Relaxed crystal structures

HgZnGe2As4 (I-4), relaxed in r2SCAN+rVV10:
{"group": "I-4", "cell": {"a": 5.793, "c": 11.256}, "sites": [["Hg", "2a", 0, 0, 0], ["Zn", "2c", 0, 0.5, 0.25], ["Ge", "2b", 0, 0, 0.5], ["Ge", "2d", 0, 0.5, 0.75], ["As", "8g", 0.2379, 0.236, 0.3699]]}

CdZnGe2Sb4 (I-4), relaxed in r2SCAN+rVV10:
{"group": "I-4", "cell": {"a": 6.223, "c": 12.213}, "sites": [["Cd", "2a", 0, 0, 0], ["Zn", "2c", 0, 0.5, 0.25], ["Ge", "2b", 0, 0, 0.5], ["Ge", "2d", 0, 0.5, 0.75], ["Sb", "8g", 0.2394, 0.2423, 0.3708]]}

CdZnGe2As4 (I-4), relaxed in r2SCAN+rVV10:
{"group": "I-4", "cell": {"a": 5.794, "c": 11.236}, "sites": [["Cd", "2a", 0, 0, 0], ["Zn", "2c", 0, 0.5, 0.25], ["Ge", "2b", 0, 0, 0.5], ["Ge", "2d", 0, 0.5, 0.75], ["As", "8g", 0.2384, 0.2356, 0.3701]]}

HgZnSn2As4 (I-4), relaxed in r2SCAN+rVV10:
{"group": "I-4", "cell": {"a": 5.968, "c": 11.891}, "sites": [["Hg", "2a", 0, 0, 0], ["Zn", "2c", 0, 0.5, 0.25], ["Sn", "2b", 0, 0, 0.5], ["Sn", "2d", 0, 0.5, 0.75], ["As", "8g", 0.2373, 0.2604, 0.3697]]}
